Relaxed structures from a DFT study of the reaction GaCH3(g) → GaCH3* (adsorption of a growth species) on clean InN(10-10)

They can include metastable forms and reference structures, such as a clean host or a free molecule. Learned potentials proposed many of the starting structures, and made any amorphous part.

A slab (CGaH19In48N48), relaxed in r2SCAN+rVV10 with the first 48 atoms held:
117
Lattice="14.1508 0 0 0 11.4112 0 0 0 25" pbc="T T F"
H 0 5.147 6
H 3.538 5.147 6
H 7.075 5.147 6
H 10.613 5.147 6
H 0 10.852 6
H 3.538 10.852 6
H 7.075 10.852 6
H 10.613 10.852 6
H 0 2.487 6.701
H 3.538 2.487 6.701
H 7.075 2.487 6.701
H 10.613 2.487 6.701
H 0 8.193 6.701
H 3.538 8.193 6.701
H 7.075 8.193 6.701
H 10.613 8.193 6.701
In 0 0 7.658
In 3.538 0 7.658
In 7.075 0 7.658
In 10.613 0 7.658
N 0 2.165 7.658
N 3.538 2.165 7.658
N 7.075 2.165 7.658
N 10.613 2.165 7.658
In 0 5.706 7.658
In 3.538 5.706 7.658
In 7.075 5.706 7.658
In 10.613 5.706 7.658
N 0 7.87 7.658
N 3.538 7.87 7.658
N 7.075 7.87 7.658
N 10.613 7.87 7.658
In 1.769 2.853 8.68
In 5.307 2.853 8.68
In 8.844 2.853 8.68
In 12.382 2.853 8.68
N 1.769 5.018 8.68
N 5.307 5.018 8.68
N 8.844 5.018 8.68
N 12.382 5.018 8.68
In 1.769 8.558 8.68
In 5.307 8.558 8.68
In 8.844 8.558 8.68
In 12.382 8.558 8.68
N 1.769 10.723 8.68
N 5.307 10.723 8.68
N 8.844 10.723 8.68
N 12.382 10.723 8.68
N 1.769 2.131 10.705
N 5.303 2.129 10.705
N 8.844 2.128 10.698
N 12.385 2.129 10.704
In 1.769 5.658 10.743
In 5.307 5.667 10.731
In 8.844 5.67 10.719
In 12.382 5.667 10.731
N 1.769 7.835 10.704
N 5.326 7.843 10.706
N 8.844 7.839 10.697
N 12.362 7.843 10.706
In 1.769 11.357 10.738
In 5.304 11.356 10.737
In 8.844 11.359 10.731
In 12.384 11.356 10.737
In 7.077 2.813 11.697
In 10.611 2.813 11.697
In 0 2.851 11.695
In 3.538 2.851 11.695
In 3.547 8.542 11.696
In 14.142 8.542 11.696
In 7.104 8.576 11.731
In 10.585 8.576 11.731
N 3.545 5.005 11.78
N 7.09 4.971 11.755
N 10.598 4.971 11.754
N 14.143 5.005 11.779
N 0.001 10.698 11.765
N 3.537 10.698 11.765
N 7.076 10.73 11.765
N 10.613 10.729 11.765
N 3.543 2.118 13.778
N 7.096 2.103 13.799
N 10.593 2.103 13.799
N 14.146 2.118 13.778
In 7.018 5.72 13.786
In 10.671 5.72 13.785
N 0.002 7.82 13.787
N 3.536 7.82 13.787
N 10.596 7.85 13.768
N 7.093 7.85 13.768
In 3.541 5.668 13.903
In 14.147 5.668 13.903
In 7.121 11.314 13.902
In 10.567 11.314 13.902
In 3.545 11.37 13.877
In 14.144 11.37 13.878
In 1.769 2.991 14.545
In 5.314 2.986 14.544
In 12.375 2.986 14.544
In 1.769 8.716 14.541
In 5.322 8.71 14.529
In 12.367 8.71 14.528
In 8.844 2.971 14.574
N 1.769 5.01 14.835
N 5.336 5.012 14.837
N 12.353 5.011 14.837
N 8.844 10.602 14.829
N 1.769 10.738 14.818
N 5.311 10.732 14.819
N 12.377 10.732 14.819
N 8.844 5.051 14.854
In 8.844 8.524 15
Ga 8.848 6.219 16.387
H 8.855 4.247 18.007
C 8.861 5.332 18.133
H 7.987 5.626 18.717
H 9.751 5.618 18.696

A slab (CGaH19In48N48), relaxed in r2SCAN+rVV10 with the first 48 atoms held:
117
Lattice="14.1508 0 0 0 11.4112 0 0 0 25" pbc="T T F"
H 0 5.147 6
H 3.538 5.147 6
H 7.075 5.147 6
H 10.613 5.147 6
H 0 10.852 6
H 3.538 10.852 6
H 7.075 10.852 6
H 10.613 10.852 6
H 0 2.487 6.701
H 3.538 2.487 6.701
H 7.075 2.487 6.701
H 10.613 2.487 6.701
H 0 8.193 6.701
H 3.538 8.193 6.701
H 7.075 8.193 6.701
H 10.613 8.193 6.701
In 0 0 7.658
In 3.538 0 7.658
In 7.075 0 7.658
In 10.613 0 7.658
N 0 2.165 7.658
N 3.538 2.165 7.658
N 7.075 2.165 7.658
N 10.613 2.165 7.658
In 0 5.706 7.658
In 3.538 5.706 7.658
In 7.075 5.706 7.658
In 10.613 5.706 7.658
N 0 7.87 7.658
N 3.538 7.87 7.658
N 7.075 7.87 7.658
N 10.613 7.87 7.658
In 1.769 2.853 8.68
In 5.307 2.853 8.68
In 8.844 2.853 8.68
In 12.382 2.853 8.68
N 1.769 5.018 8.68
N 5.307 5.018 8.68
N 8.844 5.018 8.68
N 12.382 5.018 8.68
In 1.769 8.558 8.68
In 5.307 8.558 8.68
In 8.844 8.558 8.68
In 12.382 8.558 8.68
N 1.769 10.723 8.68
N 5.307 10.723 8.68
N 8.844 10.723 8.68
N 12.382 10.723 8.68
N 1.777 2.145 10.716
N 5.282 2.126 10.69
N 8.869 2.127 10.691
N 12.374 2.145 10.716
In 5.259 5.678 10.693
In 8.892 5.678 10.693
N 1.774 7.826 10.711
N 5.302 7.846 10.708
N 8.849 7.846 10.708
N 12.377 7.827 10.711
In 1.768 11.368 10.738
In 5.285 11.364 10.727
In 8.866 11.364 10.727
In 12.383 11.368 10.738
In 1.777 5.647 10.765
In 12.374 5.647 10.765
N 7.076 4.938 11.584
In 0 2.842 11.713
In 7.075 2.781 11.655
In 3.548 2.851 11.726
In 10.603 2.851 11.725
In 0 8.545 11.707
In 3.533 8.545 11.722
In 10.618 8.545 11.722
In 7.075 8.601 11.665
N 7.075 10.736 11.742
N 0 5 11.807
N 0 10.704 11.771
N 3.533 10.701 11.783
N 10.618 10.702 11.783
N 3.576 5.013 11.864
N 10.575 5.014 11.864
In 7.075 5.721 13.499
N 7.075 2.129 13.726
N 0 2.125 13.807
N 3.561 2.158 13.82
N 10.591 2.158 13.819
N 0 7.821 13.802
N 3.565 7.806 13.826
N 7.076 7.839 13.753
N 10.586 7.807 13.826
In 7.076 11.385 13.843
In 0 5.669 13.926
In 0 11.372 13.886
In 3.532 11.393 13.885
In 10.619 11.393 13.885
In 3.589 5.666 13.984
In 10.562 5.666 13.984
In 1.767 2.993 14.592
In 12.384 2.994 14.591
In 1.775 8.703 14.571
In 5.317 8.745 14.567
In 8.834 8.745 14.568
In 12.376 8.703 14.571
In 5.346 2.863 14.699
In 8.804 2.867 14.691
N 1.773 10.729 14.827
N 12.378 10.729 14.827
N 5.316 10.771 14.828
N 8.834 10.771 14.828
N 1.799 5.022 14.879
N 5.562 5.006 14.948
N 8.588 5.006 14.948
N 12.352 5.023 14.879
Ga 7.074 5.146 16.165
C 7.083 5.417 18.084
H 6.125 5.811 18.422
H 7.887 6.095 18.37
H 7.258 4.455 18.57

A slab (CGaH19In48N48), relaxed in r2SCAN+rVV10 with the first 48 atoms held:
117
Lattice="14.1508 0 0 0 11.4112 0 0 0 25" pbc="T T F"
H 0 5.147 6
H 3.538 5.147 6
H 7.075 5.147 6
H 10.613 5.147 6
H 0 10.852 6
H 3.538 10.852 6
H 7.075 10.852 6
H 10.613 10.852 6
H 0 2.487 6.701
H 3.538 2.487 6.701
H 7.075 2.487 6.701
H 10.613 2.487 6.701
H 0 8.193 6.701
H 3.538 8.193 6.701
H 7.075 8.193 6.701
H 10.613 8.193 6.701
In 0 0 7.658
In 3.538 0 7.658
In 7.075 0 7.658
In 10.613 0 7.658
N 0 2.165 7.658
N 3.538 2.165 7.658
N 7.075 2.165 7.658
N 10.613 2.165 7.658
In 0 5.706 7.658
In 3.538 5.706 7.658
In 7.075 5.706 7.658
In 10.613 5.706 7.658
N 0 7.87 7.658
N 3.538 7.87 7.658
N 7.075 7.87 7.658
N 10.613 7.87 7.658
In 1.769 2.853 8.68
In 5.307 2.853 8.68
In 8.844 2.853 8.68
In 12.382 2.853 8.68
N 1.769 5.018 8.68
N 5.307 5.018 8.68
N 8.844 5.018 8.68
N 12.382 5.018 8.68
In 1.769 8.558 8.68
In 5.307 8.558 8.68
In 8.844 8.558 8.68
In 12.382 8.558 8.68
N 1.769 10.723 8.68
N 5.307 10.723 8.68
N 8.844 10.723 8.68
N 12.382 10.723 8.68
N 1.783 2.143 10.71
N 5.307 2.127 10.693
N 8.83 2.143 10.711
N 12.382 2.133 10.708
In 1.766 5.649 10.735
In 8.847 5.649 10.735
In 5.307 5.663 10.724
In 12.382 5.652 10.745
N 1.767 7.829 10.7
N 5.307 7.838 10.702
N 8.847 7.829 10.7
N 12.382 7.833 10.704
In 1.766 11.374 10.732
In 5.307 11.363 10.732
In 8.847 11.374 10.732
In 12.382 11.363 10.737
In 0.007 2.845 11.699
In 3.569 2.834 11.731
In 7.044 2.834 11.731
In 10.606 2.845 11.699
In 0.001 8.548 11.696
In 10.613 8.548 11.697
In 3.533 8.558 11.685
In 7.081 8.558 11.685
N 0.004 5 11.781
N 3.547 4.993 11.759
N 7.066 4.993 11.759
N 10.609 5 11.782
N 0.001 10.704 11.767
N 3.534 10.706 11.754
N 7.079 10.706 11.754
N 10.612 10.704 11.767
N 0.007 2.123 13.787
N 3.577 2.121 13.787
N 7.036 2.121 13.788
N 10.606 2.123 13.787
In 3.516 5.668 13.826
In 7.097 5.668 13.826
N 0.002 7.814 13.783
N 3.527 7.825 13.767
N 7.086 7.825 13.767
N 10.611 7.814 13.783
In 0.01 5.657 13.904
In 10.603 5.657 13.904
In 3.527 11.374 13.862
In 7.087 11.374 13.862
In 10.615 11.377 13.881
In 14.148 11.377 13.881
In 1.799 2.979 14.544
In 8.814 2.979 14.544
In 12.382 2.999 14.547
In 1.765 8.717 14.539
In 5.307 8.703 14.521
In 8.848 8.717 14.539
In 12.382 8.703 14.541
N 1.794 5.007 14.846
N 8.819 5.007 14.847
N 12.382 5.02 14.837
N 5.307 5.06 14.784
N 1.767 10.734 14.827
N 5.306 10.727 14.794
N 8.846 10.735 14.827
N 12.382 10.723 14.822
In 5.306 2.673 14.956
Ga 5.307 4.622 16.601
H 4.624 6.616 17.976
C 5.335 5.805 18.148
H 6.339 6.228 18.231
H 5.087 5.295 19.076
